Relaxed crystal structures

Sm2MnTiO6 (P21/c), relaxed in r2SCAN:
{"group": "P2_1/c", "cell": {"a": 5.422, "b": 5.727, "c": 9.468, "beta": 124.61}, "sites": [["Sm", "4e", 0.2315, 0.0642, 0.7484], ["Mn", "2a", 0, 0, 0], ["Ti", "2d", 0.5, 0, 0.5], ["O", "4e", 0.1544, 0.1856, 0.4478], ["O", "4e", 0.2581, 0.7102, 0.4406], ["O", "4e", 0.3686, 0.0395, 0.2606]]}
